Relaxed structures from a DFT study of the Si vacancy at the C core of the basal 30° Shockley partial in SiC (P63mc)

They can include metastable forms and reference structures, such as a clean host or a free molecule. Learned potentials proposed many of the starting structures, and made any amorphous part.

The defect in the dipole's cell (C448Si447), relaxed in r2SCAN:
895
Lattice="19.1785 -20.1684 -0.681 18.2296 20.1684 0.7312 0 0 12.3107" pbc="T T T"
Si 20.818 -2.201 0.132
C 15.37 -0.344 0.07
C 17.272 -17.958 0.194
Si 20.84 -17.336 0.197
C 20.89 -15.445 0.249
C 20.899 -5.355 0.244
Si 19.106 -4.73 0.234
C 19.054 -2.836 0.16
C 24.435 -2.801 0.184
Si 15.483 -2.223 0.201
Si 26.211 -2.138 0.195
C 15.553 -15.433 0.289
Si 19.115 -14.81 0.261
C 19.142 -12.915 0.293
C 24.506 -12.939 0.309
Si 15.584 -12.283 0.33
Si 20.927 -12.292 0.291
C 15.591 -10.398 0.331
C 20.933 -10.4 0.303
Si 17.368 -9.769 0.307
Si 22.715 -9.765 0.321
C 17.36 -7.877 0.29
C 22.707 -7.863 0.315
Si 15.579 -7.254 0.311
Si 20.919 -7.245 0.285
C 15.559 -5.371 0.285
Si 13.779 -4.736 0.339
Si 24.475 -4.698 0.277
C 13.735 -2.85 0.302
C 13.806 -12.899 0.371
C 10.258 -10.38 0.44
C 26.289 -10.412 0.376
Si 12.037 -9.762 0.388
Si 28.071 -9.777 0.439
C 12.032 -7.877 0.374
Si 10.256 -7.261 0.441
Si 26.287 -7.215 0.387
C 26.283 -5.303 0.356
C 28.068 -7.863 0.47
C 10.249 -5.385 0.464
Si 8.485 -4.76 0.543
Si 29.897 -4.703 0.541
C 31.675 -5.357 0.594
C 8.469 -2.889 0.613
C 29.942 -2.804 0.603
Si 10.185 -2.119 0.582
C 3.228 -2.843 0.68
Si 5.009 -2.222 0.676
Si 31.756 -2.194 0.691
C 5.101 -0.329 0.764
C 31.883 -0.298 0.839
Si 8.752 0.088 0.784
Si 3.343 0.309 0.784
Si 35.425 0.32 0.842
Si 30.144 0.344 0.912
C 3.434 2.199 0.874
Si 7.074 2.744 0.934
C 8.897 2.033 0.977
C 30.204 2.244 1.028
Si 33.741 2.846 0.964
C 7.103 4.654 0.986
Si 5.311 5.322 0.959
Si 7.114 7.85 1.031
Si 28.481 2.974 1.144
Si 10.691 5.243 1.084
Si 32.018 5.378 1.074
C 10.689 7.175 1.1
Si 12.491 2.551 1.227
C 12.461 4.545 1.158
C 28.492 4.831 1.166
Si 26.711 5.425 1.242
C 26.709 7.304 1.237
Si 12.466 7.828 1.176
Si 28.488 7.913 1.18
C 12.462 9.734 1.198
Si 14.246 10.376 1.249
Si 24.93 10.409 1.238
C 24.934 12.293 1.24
Si 12.473 12.915 1.241
C 24.999 2.254 1.314
C 17.863 4.718 1.337
C 23.183 4.755 1.318
Si 16.073 5.334 1.297
Si 21.405 5.372 1.334
C 16.052 7.231 1.259
C 21.386 7.265 1.303
Si 17.827 7.869 1.29
Si 23.156 7.9 1.285
C 17.817 9.758 1.285
C 23.152 9.781 1.272
Si 19.596 10.396 1.292
C 14.253 12.28 1.277
C 19.605 12.29 1.306
Si 17.828 12.91 1.31
Si 23.162 12.913 1.284
C 17.855 14.801 1.345
C 23.179 14.796 1.32
Si 16.083 15.434 1.341
Si 25.074 0.353 1.435
C 14.328 2.129 1.372
C 19.703 2.213 1.415
Si 17.911 2.828 1.407
Si 23.224 2.865 1.367
Si 21.415 15.432 1.351
C 16.136 17.331 1.404
Si 17.927 17.962 1.424
C 23.344 -0.298 1.522
Si 19.802 0.317 1.525
C 18.009 19.857 1.502
C 18.055 -0.328 1.561
Si 14.379 0.227 1.589
C 19.934 -17.961 1.722
Si 18.169 -17.33 1.741
C 16.395 -2.851 1.738
C 21.732 -2.824 1.694
Si 18.148 -2.214 1.686
Si 23.503 -2.182 1.687
C 18.216 -15.44 1.795
Si 16.447 -14.804 1.827
Si 21.794 -14.817 1.796
C 21.82 -12.919 1.827
Si 18.252 -12.29 1.837
Si 23.608 -12.299 1.845
C 18.26 -10.402 1.843
Si 20.039 -9.769 1.839
C 20.032 -7.873 1.826
Si 18.249 -7.254 1.822
C 18.228 -5.367 1.786
C 23.584 -5.336 1.818
Si 16.442 -4.741 1.804
Si 21.784 -4.719 1.776
C 27.209 -2.723 1.815
C 12.7 -0.445 1.783
C 16.471 -12.911 1.859
Si 12.924 -12.269 1.921
C 12.927 -10.392 1.917
C 23.611 -10.401 1.864
Si 14.703 -9.767 1.876
Si 25.395 -9.765 1.906
C 14.695 -7.879 1.859
C 25.389 -7.852 1.914
Si 12.915 -7.258 1.903
Si 23.599 -7.232 1.858
C 12.897 -5.377 1.894
Si 27.193 -4.657 1.901
Si 12.835 -2.226 1.867
Si 9.366 -9.764 1.988
C 9.365 -7.886 1.983
Si 7.592 -7.269 2.045
Si 28.967 -7.23 2.026
C 28.978 -5.323 2.048
Si 11.115 -4.748 1.992
C 11.072 -2.853 2.049
C 7.597 -5.395 2.08
Si 5.835 -4.753 2.134
Si 29.054 -2.161 2.144
Si 32.583 -4.727 2.158
C 5.855 -2.865 2.204
C 32.635 -2.828 2.229
Si 7.629 -2.272 2.191
Si 2.353 -2.21 2.23
Si 34.435 -2.203 2.27
C 7.755 -0.386 2.301
C 2.43 -0.315 2.302
Si 0.674 0.317 2.322
Si 6.005 0.282 2.32
Si 27.637 0.551 2.348
C 34.525 -0.308 2.37
Si 32.765 0.329 2.405
C 6.127 2.168 2.445
Si 4.347 2.818 2.43
C 29.276 -0.294 2.456
C 32.847 2.22 2.498
C 4.396 4.709 2.484
Si 8.005 5.293 2.546
Si 9.795 2.692 2.593
Si 31.094 2.863 2.569
C 9.789 4.618 2.6
C 31.126 4.753 2.618
C 8.008 7.208 2.572
Si 9.793 7.831 2.631
C 27.621 2.37 2.706
Si 13.376 5.256 2.725
Si 29.371 5.423 2.698
C 13.364 7.182 2.714
C 29.376 7.301 2.71
C 9.788 9.741 2.664
Si 11.569 10.38 2.728
C 11.597 2.072 2.826
Si 25.853 2.92 2.824
C 15.183 4.683 2.824
C 25.829 4.794 2.799
Si 24.055 5.399 2.842
C 18.721 7.25 2.835
C 24.044 7.285 2.821
Si 15.145 7.842 2.782
Si 20.494 7.883 2.839
Si 25.819 7.91 2.782
C 15.139 9.741 2.792
C 20.487 9.769 2.829
C 25.817 9.785 2.769
Si 16.922 10.384 2.822
Si 22.264 10.404 2.816
C 11.57 12.29 2.763
C 16.931 12.283 2.842
C 22.271 12.293 2.824
Si 15.153 12.908 2.827
Si 20.497 12.914 2.847
C 22.357 2.23 2.924
Si 15.226 2.788 2.902
Si 20.576 2.845 2.94
C 20.527 4.734 2.882
Si 18.745 5.355 2.87
C 15.18 14.802 2.862
C 20.52 14.801 2.882
Si 18.752 15.433 2.895
C 26.055 -0.247 2.989
Si 22.447 0.334 3.041
C 17.034 2.194 2.951
C 18.799 17.328 2.954
C 15.424 -0.351 3.121
C 20.701 -0.313 3.084
Si 17.15 0.297 3.078
C 19.054 -2.837 3.24
Si 20.816 -2.2 3.211
Si 11.809 0.184 3.242
C 17.272 -17.957 3.271
Si 20.836 -17.333 3.273
C 20.888 -15.443 3.326
Si 19.113 -14.809 3.338
C 20.899 -5.355 3.323
Si 19.107 -4.731 3.312
C 24.45 -2.788 3.26
Si 15.494 -2.232 3.271
Si 26.238 -2.118 3.279
C 15.554 -15.433 3.366
C 13.806 -12.9 3.449
C 19.141 -12.914 3.371
C 24.5 -12.927 3.387
Si 15.585 -12.286 3.407
Si 20.926 -12.291 3.368
C 15.593 -10.403 3.408
C 20.933 -10.4 3.38
Si 17.371 -9.773 3.384
Si 22.715 -9.766 3.397
C 17.367 -7.883 3.367
C 22.707 -7.865 3.393
Si 15.588 -7.265 3.387
Si 20.92 -7.246 3.363
C 15.573 -5.387 3.361
C 26.285 -5.302 3.432
Si 13.794 -4.771 3.414
Si 24.481 -4.691 3.354
C 13.764 -2.911 3.373
C 10.256 -10.382 3.519
C 26.289 -10.408 3.452
Si 12.038 -9.77 3.465
Si 28.072 -9.775 3.514
C 12.035 -7.89 3.453
C 28.068 -7.862 3.545
Si 10.256 -7.283 3.513
Si 26.287 -7.215 3.463
C 10.249 -5.419 3.534
Si 8.479 -4.793 3.623
Si 29.896 -4.704 3.623
C 31.674 -5.356 3.672
C 8.472 -2.926 3.699
C 29.938 -2.806 3.693
Si 10.233 -2.33 3.662
C 3.215 -2.846 3.759
Si 4.989 -2.223 3.754
Si 31.751 -2.189 3.776
C 5.066 -0.328 3.829
C 31.863 -0.294 3.936
Si 8.588 0.248 3.888
Si 3.323 0.312 3.854
Si 35.427 0.32 3.92
C 3.427 2.202 3.949
Si 30.105 0.352 4.007
Si 7.037 2.798 4.016
Si 33.741 2.847 4.041
Si 5.3 5.34 4.037
C 8.812 2.13 4.069
C 30.207 2.242 4.112
C 7.081 4.69 4.064
Si 7.111 7.855 4.106
C 10.217 -0.518 4.178
Si 28.476 2.93 4.231
C 28.487 4.807 4.248
Si 10.697 5.282 4.161
Si 32.019 5.378 4.151
C 10.688 7.198 4.178
Si 12.471 7.832 4.245
Si 12.538 2.769 4.336
C 12.497 4.664 4.273
Si 26.713 5.419 4.321
C 16.048 7.232 4.333
C 26.709 7.3 4.315
Si 28.487 7.913 4.259
C 12.466 9.737 4.272
C 23.151 9.779 4.35
Si 14.248 10.379 4.325
Si 24.928 10.405 4.317
C 24.932 12.286 4.321
Si 12.474 12.916 4.318
C 24.999 2.263 4.389
Si 23.224 2.866 4.442
C 17.862 4.719 4.413
C 23.182 4.755 4.395
Si 16.071 5.334 4.366
Si 21.404 5.372 4.41
C 21.384 7.265 4.381
Si 17.825 7.868 4.365
Si 23.154 7.899 4.362
C 17.817 9.759 4.363
Si 19.597 10.396 4.37
C 14.254 12.282 4.354
C 19.605 12.29 4.384
Si 17.829 12.91 4.388
Si 23.16 12.909 4.363
C 17.856 14.801 4.423
C 23.174 14.79 4.4
Si 16.084 15.434 4.418
Si 21.41 15.43 4.429
Si 25.113 0.37 4.496
C 14.357 2.175 4.454
C 19.705 2.213 4.494
Si 17.914 2.829 4.48
C 16.137 17.33 4.481
Si 17.927 17.962 4.503
C 18.057 -0.323 4.646
C 23.363 -0.289 4.584
Si 14.543 0.278 4.632
Si 19.803 0.318 4.607
C 18.009 19.857 4.582
C 12.859 -0.387 4.743
C 19.934 -17.96 4.8
Si 18.168 -17.33 4.819
C 16.397 -2.85 4.821
C 21.735 -2.82 4.77
Si 18.151 -2.211 4.766
Si 23.507 -2.174 4.76
C 18.216 -15.439 4.873
Si 16.446 -14.804 4.906
Si 21.788 -14.811 4.874
C 16.47 -12.911 4.938
C 21.817 -12.914 4.906
Si 18.252 -12.289 4.916
Si 23.605 -12.294 4.924
C 18.26 -10.402 4.923
C 23.611 -10.397 4.943
Si 20.04 -9.769 4.917
C 14.708 -7.894 4.937
C 20.032 -7.873 4.904
Si 18.249 -7.254 4.9
Si 23.599 -7.232 4.934
C 18.228 -5.367 4.865
C 23.584 -5.336 4.893
Si 16.443 -4.741 4.882
Si 21.785 -4.717 4.853
C 27.2 -2.733 4.896
Si 12.89 -2.273 4.897
Si 12.924 -12.27 5
C 12.929 -10.392 4.997
Si 14.709 -9.775 4.955
Si 25.395 -9.762 4.983
C 25.39 -7.85 4.992
Si 12.932 -7.287 4.981
C 12.931 -5.427 4.974
Si 27.19 -4.66 4.979
Si 9.367 -9.764 5.07
C 9.367 -7.884 5.069
Si 7.591 -7.273 5.127
Si 28.967 -7.231 5.104
C 28.975 -5.326 5.126
Si 11.161 -4.837 5.057
C 11.178 -3.01 5.081
C 7.592 -5.403 5.162
Si 5.832 -4.754 5.21
Si 32.585 -4.728 5.235
Si 7.605 -2.25 5.242
Si 29.025 -2.149 5.223
C 5.845 -2.868 5.274
C 32.64 -2.831 5.305
Si 2.355 -2.209 5.313
Si 34.437 -2.203 5.347
C 7.614 -0.357 5.346
C 2.438 -0.314 5.39
C 34.532 -0.308 5.446
Si 0.676 0.317 5.405
Si 5.928 0.303 5.394
C 29.164 -0.263 5.517
Si 32.778 0.33 5.474
C 6.098 2.189 5.52
Si 4.331 2.832 5.508
C 32.851 2.221 5.576
Si 9.797 2.741 5.647
Si 31.098 2.865 5.643
C 4.386 4.721 5.561
Si 8 5.311 5.619
C 9.794 4.653 5.673
C 31.128 4.755 5.696
C 8.007 7.221 5.65
Si 9.792 7.846 5.708
C 9.788 9.75 5.742
C 27.592 2.375 5.78
Si 13.397 5.329 5.817
Si 29.372 5.425 5.768
C 13.374 7.227 5.801
C 29.377 7.303 5.786
C 25.817 9.785 5.849
Si 11.571 10.383 5.805
C 11.571 12.292 5.84
C 10.25 -0.507 5.925
C 11.64 2.157 5.87
Si 25.838 2.931 5.899
C 15.189 4.708 5.909
C 25.823 4.801 5.878
Si 18.743 5.356 5.948
Si 24.051 5.403 5.92
C 18.72 7.251 5.913
C 24.042 7.287 5.899
Si 15.154 7.859 5.861
Si 20.493 7.883 5.917
Si 25.818 7.909 5.86
C 15.145 9.752 5.87
C 20.487 9.769 5.908
Si 16.926 10.389 5.899
Si 22.264 10.404 5.895
C 16.934 12.286 5.92
C 22.271 12.293 5.905
Si 15.154 12.909 5.904
Si 20.498 12.914 5.927
C 15.181 14.802 5.94
C 25.949 -0.284 6.045
C 17.04 2.204 6.033
C 22.36 2.23 6.003
Si 15.243 2.819 5.982
Si 20.577 2.846 6.019
C 20.527 4.735 5.96
C 20.521 14.801 5.963
Si 18.752 15.434 5.974
C 18.8 17.329 6.035
Si 11.882 0.276 6.125
Si 22.458 0.335 6.112
Si 27.592 0.555 6.142
C 15.42 -0.333 6.221
C 20.708 -0.311 6.164
Si 17.16 0.309 6.168
C 19.054 -2.833 6.321
C 24.434 -2.801 6.339
Si 20.819 -2.2 6.29
C 17.272 -17.957 6.351
Si 20.834 -17.333 6.352
C 15.553 -15.433 6.445
C 20.886 -15.442 6.404
Si 19.113 -14.808 6.417
C 19.141 -12.913 6.449
Si 20.925 -12.289 6.447
C 17.364 -7.879 6.447
Si 20.919 -7.244 6.441
C 15.568 -5.375 6.442
C 20.899 -5.354 6.401
Si 19.106 -4.728 6.391
Si 24.475 -4.697 6.433
Si 15.505 -2.221 6.353
Si 26.21 -2.138 6.351
C 13.806 -12.899 6.528
C 24.5 -12.926 6.464
Si 15.585 -12.285 6.488
C 15.593 -10.401 6.491
C 20.933 -10.398 6.459
C 26.288 -10.404 6.53
Si 12.037 -9.767 6.547
Si 17.37 -9.771 6.463
Si 22.715 -9.763 6.476
C 12.035 -7.885 6.535
C 22.708 -7.862 6.471
Si 15.585 -7.259 6.465
Si 26.286 -7.214 6.542
C 26.282 -5.302 6.512
Si 13.79 -4.756 6.487
C 13.759 -2.867 6.452
Si 10.261 -2.302 6.535
C 10.257 -10.381 6.6
Si 28.072 -9.772 6.594
C 28.069 -7.86 6.625
Si 10.257 -7.273 6.602
C 10.255 -5.399 6.62
C 31.675 -5.356 6.749
Si 8.486 -4.773 6.685
Si 29.897 -4.702 6.696
C 8.498 -2.895 6.733
C 3.227 -2.843 6.841
C 29.942 -2.804 6.759
Si 5.006 -2.219 6.835
Si 31.756 -2.194 6.846
Si 8.679 0.256 6.773
C 5.085 -0.325 6.935
C 31.883 -0.298 6.995
Si 3.332 0.313 6.95
Si 35.425 0.32 7
C 3.424 2.203 7.029
Si 30.145 0.344 7.067
C 8.843 2.129 7.115
Si 7.043 2.794 7.078
Si 33.741 2.846 7.12
C 7.085 4.689 7.136
Si 5.299 5.34 7.112
C 30.204 2.244 7.183
Si 10.694 5.308 7.238
Si 32.018 5.378 7.23
Si 7.109 7.862 7.184
Si 28.481 2.974 7.299
C 12.501 4.71 7.346
C 28.492 4.831 7.322
C 10.688 7.215 7.256
Si 12.472 7.849 7.331
Si 28.488 7.912 7.338
Si 12.542 2.833 7.381
Si 16.075 5.347 7.45
Si 26.711 5.425 7.398
C 16.05 7.242 7.415
C 26.709 7.303 7.393
Si 17.827 7.872 7.445
Si 23.155 7.899 7.44
C 12.466 9.748 7.354
C 17.819 9.762 7.441
C 23.152 9.78 7.429
Si 14.25 10.384 7.404
Si 19.598 10.397 7.448
Si 24.929 10.407 7.398
C 14.255 12.285 7.432
C 24.934 12.29 7.405
Si 12.474 12.917 7.396
Si 23.162 12.912 7.444
C 14.347 2.202 7.528
C 24.999 2.254 7.47
Si 23.223 2.866 7.523
C 17.863 4.723 7.494
C 23.182 4.755 7.474
Si 21.403 5.372 7.489
C 21.384 7.265 7.459
C 19.605 12.291 7.463
Si 17.829 12.912 7.466
C 17.855 14.802 7.502
C 23.18 14.796 7.482
Si 16.083 15.435 7.497
Si 21.415 15.432 7.509
Si 25.074 0.353 7.591
C 19.704 2.215 7.574
Si 17.916 2.834 7.562
C 16.135 17.331 7.561
Si 17.926 17.962 7.583
C 12.739 -0.351 7.735
C 18.05 -0.32 7.731
C 23.344 -0.297 7.68
Si 14.496 0.314 7.711
Si 19.803 0.32 7.688
C 18.008 19.858 7.663
Si 18.148 -2.209 7.849
Si 23.503 -2.182 7.844
C 19.936 -17.96 7.88
Si 18.17 -17.329 7.898
C 18.224 -5.362 7.944
Si 21.784 -4.718 7.933
C 16.388 -2.838 7.906
C 21.732 -2.823 7.852
C 18.217 -15.44 7.952
Si 16.447 -14.804 7.984
Si 21.791 -14.815 7.951
C 16.471 -12.91 8.017
C 21.818 -12.916 7.983
Si 18.252 -12.288 7.994
Si 23.605 -12.293 8.001
C 18.26 -10.4 8.001
C 23.61 -10.397 8.021
Si 14.702 -9.764 8.033
Si 20.039 -9.767 7.996
C 14.694 -7.872 8.015
C 20.031 -7.871 7.983
Si 18.247 -7.25 7.978
Si 23.599 -7.232 8.015
C 23.584 -5.336 7.974
Si 16.439 -4.733 7.963
C 27.209 -2.723 7.97
Si 12.853 -2.23 7.969
Si 12.924 -12.268 8.079
C 12.927 -10.389 8.077
Si 9.368 -9.757 8.15
Si 25.395 -9.762 8.062
C 25.39 -7.851 8.071
Si 12.915 -7.249 8.059
C 12.898 -5.358 8.05
Si 11.122 -4.725 8.139
Si 27.193 -4.657 8.057
C 9.369 -7.875 8.15
Si 7.596 -7.257 8.206
Si 28.967 -7.229 8.183
C 7.611 -5.375 8.24
C 28.977 -5.322 8.203
C 11.087 -2.789 8.158
Si 5.848 -4.74 8.287
Si 32.583 -4.726 8.314
C 5.895 -2.846 8.349
Si 7.685 -2.236 8.309
Si 29.054 -2.161 8.299
C 32.635 -2.828 8.385
Si 2.357 -2.208 8.389
Si 34.434 -2.203 8.426
C 7.866 -0.348 8.399
C 2.437 -0.313 8.471
C 34.524 -0.308 8.526
Si 0.678 0.318 8.484
Si 6.048 0.294 8.458
Si 27.637 0.551 8.503
C 29.276 -0.294 8.611
Si 32.765 0.329 8.561
C 6.12 2.182 8.588
Si 4.341 2.821 8.58
C 4.392 4.714 8.637
C 32.847 2.22 8.654
Si 9.76 2.763 8.706
Si 31.094 2.863 8.725
C 9.781 4.663 8.743
Si 7.99 5.319 8.695
C 8.004 7.225 8.727
C 31.126 4.753 8.774
Si 9.79 7.847 8.79
C 9.788 9.75 8.822
C 11.615 2.217 8.871
C 27.621 2.37 8.862
Si 13.392 5.329 8.903
Si 29.371 5.423 8.854
C 13.371 7.226 8.888
C 29.377 7.302 8.867
Si 15.153 7.86 8.945
Si 25.82 7.911 8.938
C 15.144 9.752 8.949
C 25.819 9.788 8.927
Si 11.571 10.385 8.886
C 11.571 12.293 8.92
Si 25.853 2.92 8.98
C 15.186 4.715 8.99
C 20.526 4.736 9.039
C 25.829 4.795 8.954
Si 18.744 5.358 9.029
Si 24.055 5.4 8.998
C 18.72 7.253 8.992
C 24.045 7.286 8.977
Si 20.494 7.884 8.996
C 20.487 9.77 8.986
Si 16.926 10.39 8.978
Si 22.264 10.405 8.972
C 16.933 12.287 8.998
C 22.27 12.294 8.982
Si 15.154 12.91 8.983
Si 20.498 12.915 9.004
C 15.18 14.803 9.019
C 20.521 14.803 9.041
C 26.056 -0.247 9.144
Si 11.808 0.388 9.099
C 17.03 2.206 9.112
C 22.355 2.23 9.081
Si 15.237 2.831 9.065
Si 20.575 2.847 9.099
Si 18.753 15.435 9.052
C 18.802 17.329 9.112
C 20.698 -0.312 9.245
Si 17.132 0.312 9.247
Si 22.445 0.335 9.199
C 15.361 -0.317 9.3
C 17.273 -17.957 9.428
Si 20.843 -17.336 9.43
C 19.051 -2.833 9.399
C 24.451 -2.788 9.416
Si 15.481 -2.21 9.436
Si 20.816 -2.199 9.369
Si 26.238 -2.118 9.435
C 15.554 -15.433 9.522
C 20.891 -15.445 9.482
Si 19.116 -14.81 9.495
C 19.142 -12.914 9.527
C 24.497 -12.924 9.541
Si 20.926 -12.291 9.525
C 20.933 -10.399 9.537
Si 17.368 -9.767 9.541
C 17.358 -7.874 9.523
C 22.707 -7.864 9.549
Si 15.577 -7.249 9.544
Si 20.919 -7.245 9.519
C 15.553 -5.363 9.518
C 20.897 -5.354 9.479
Si 19.105 -4.728 9.47
Si 24.481 -4.691 9.51
C 13.719 -2.826 9.535
C 13.807 -12.899 9.605
Si 15.585 -12.282 9.564
C 15.591 -10.396 9.566
C 26.289 -10.408 9.61
Si 12.037 -9.757 9.622
Si 22.715 -9.765 9.555
C 12.033 -7.87 9.61
Si 26.287 -7.215 9.62
C 26.285 -5.302 9.588
Si 13.774 -4.728 9.573
C 10.259 -10.377 9.676
Si 28.072 -9.775 9.674
C 28.069 -7.862 9.703
Si 10.261 -7.247 9.675
C 10.265 -5.356 9.7
C 31.674 -5.356 9.828
Si 8.501 -4.74 9.774
Si 29.895 -4.704 9.779
C 8.528 -2.841 9.842
C 29.938 -2.806 9.849
Si 10.291 -2.191 9.804
C 3.235 -2.84 9.911
Si 5.02 -2.216 9.903
Si 31.75 -2.189 9.931
C 5.132 -0.323 9.986
Si 3.358 0.311 10.012
Si 8.662 0.314 10.03
C 31.862 -0.295 10.091
Si 35.427 0.32 10.076
C 3.438 2.2 10.106
C 10.428 -0.237 10.162
Si 30.104 0.352 10.162
C 8.784 2.174 10.182
Si 7.018 2.815 10.154
Si 33.742 2.846 10.197
C 7.074 4.7 10.214
Si 5.295 5.345 10.191
C 30.206 2.241 10.267
Si 10.682 5.288 10.321
Si 32.019 5.378 10.307
C 10.684 7.2 10.336
Si 7.11 7.856 10.265
Si 12.519 2.799 10.432
Si 28.476 2.931 10.386
C 12.482 4.674 10.43
C 28.487 4.807 10.403
Si 12.469 7.838 10.416
Si 28.488 7.916 10.414
C 12.464 9.741 10.434
C 24.999 2.263 10.544
Si 16.072 5.342 10.535
Si 26.713 5.42 10.476
C 16.05 7.237 10.495
C 21.385 7.266 10.536
C 26.711 7.301 10.47
Si 17.827 7.871 10.524
Si 23.156 7.901 10.517
C 17.818 9.76 10.519
C 23.153 9.782 10.505
Si 14.248 10.38 10.483
Si 19.597 10.397 10.526
Si 24.93 10.411 10.473
C 14.254 12.283 10.51
C 19.605 12.291 10.54
C 24.934 12.295 10.477
Si 12.473 12.916 10.475
Si 17.828 12.911 10.544
Si 23.162 12.916 10.518
C 14.33 2.211 10.607
Si 17.909 2.832 10.645
Si 23.224 2.867 10.598
C 17.861 4.721 10.573
C 23.183 4.756 10.551
Si 21.405 5.374 10.567
C 17.855 14.802 10.579
C 23.182 14.801 10.552
Si 16.084 15.434 10.574
Si 21.417 15.435 10.584
C 16.137 17.331 10.637
C 23.364 -0.289 10.739
Si 25.114 0.37 10.651
C 19.699 2.214 10.652
Si 17.927 17.962 10.659
C 18.009 19.858 10.739
C 18.033 -0.321 10.805
Si 14.488 0.337 10.847
Si 19.791 0.318 10.764
C 21.737 -2.821 10.925
Si 18.141 -2.21 10.923
Si 23.508 -2.174 10.916
C 12.736 -0.277 10.892
C 19.939 -17.962 10.956
Si 18.171 -17.331 10.975
C 18.217 -15.441 11.029
Si 21.793 -14.816 11.031
C 18.221 -5.363 11.02
C 23.585 -5.336 11.048
Si 16.435 -4.734 11.039
Si 21.786 -4.717 11.008
C 16.382 -2.842 10.975
Si 16.447 -14.804 11.061
C 16.471 -12.91 11.093
C 21.82 -12.918 11.062
Si 18.252 -12.289 11.071
Si 23.607 -12.298 11.082
C 18.259 -10.4 11.077
C 23.611 -10.4 11.1
Si 14.702 -9.763 11.11
Si 20.038 -9.768 11.073
Si 25.395 -9.764 11.141
C 14.694 -7.873 11.092
C 20.029 -7.872 11.06
C 25.39 -7.851 11.148
Si 18.245 -7.25 11.056
Si 12.916 -7.249 11.137
Si 23.599 -7.232 11.09
C 12.899 -5.364 11.131
Si 27.191 -4.661 11.135
C 27.2 -2.733 11.052
Si 12.833 -2.208 11.097
Si 12.924 -12.266 11.154
C 12.927 -10.386 11.151
Si 9.368 -9.754 11.223
C 9.37 -7.869 11.218
Si 11.128 -4.729 11.248
C 11.514 0.417 11.179
Si 7.596 -7.254 11.276
Si 28.967 -7.232 11.261
C 7.606 -5.373 11.308
C 28.975 -5.327 11.282
C 11.101 -2.825 11.318
Si 5.84 -4.744 11.364
Si 32.585 -4.728 11.391
C 5.868 -2.856 11.426
Si 7.638 -2.243 11.402
Si 29.025 -2.149 11.378
C 32.64 -2.831 11.46
Si 2.363 -2.209 11.463
Si 34.437 -2.204 11.502
C 7.756 -0.36 11.517
C 2.451 -0.314 11.537
C 34.531 -0.308 11.6
Si 0.684 0.316 11.556
Si 6.013 0.293 11.56
Si 32.777 0.33 11.629
C 29.164 -0.263 11.672
C 6.125 2.178 11.675
C 32.85 2.221 11.731
Si 4.347 2.821 11.666
C 4.394 4.712 11.717
C 11.493 1.859 11.771
Si 9.742 2.684 11.759
Si 31.098 2.865 11.798
C 9.79 4.606 11.825
Si 7.999 5.291 11.777
C 8.008 7.206 11.806
C 27.593 2.375 11.935
C 31.128 4.755 11.851
Si 29.373 5.426 11.923
C 29.378 7.303 11.94
Si 9.792 7.832 11.871
C 9.787 9.742 11.901
C 25.823 4.801 12.033
Si 13.378 5.283 11.992
C 13.367 7.197 11.967
Si 15.148 7.848 12.023
Si 25.82 7.912 12.014
C 15.14 9.744 12.027
C 25.82 9.789 12.002
Si 11.569 10.38 11.965
Si 22.264 10.406 12.049
C 11.57 12.29 11.997
Si 25.838 2.931 12.054
C 15.182 4.698 12.072
C 20.528 4.735 12.115
Si 18.745 5.357 12.106
Si 24.052 5.404 12.075
C 18.722 7.251 12.069
C 24.044 7.289 12.054
Si 20.495 7.884 12.073
C 20.487 9.77 12.063
Si 16.923 10.386 12.056
C 16.931 12.284 12.075
C 22.271 12.295 12.057
Si 15.153 12.908 12.061
Si 20.498 12.915 12.081
C 15.181 14.801 12.096
C 20.522 14.803 12.115
Si 18.754 15.435 12.128
C 25.95 -0.285 12.2
C 17.021 2.199 12.19
C 22.359 2.23 12.157
Si 15.22 2.811 12.161
Si 20.577 2.845 12.175
C 18.805 17.33 12.187
C 20.707 -0.313 12.314
Si 17.124 0.302 12.333
Si 22.457 0.335 12.264
Si 27.592 0.555 12.297
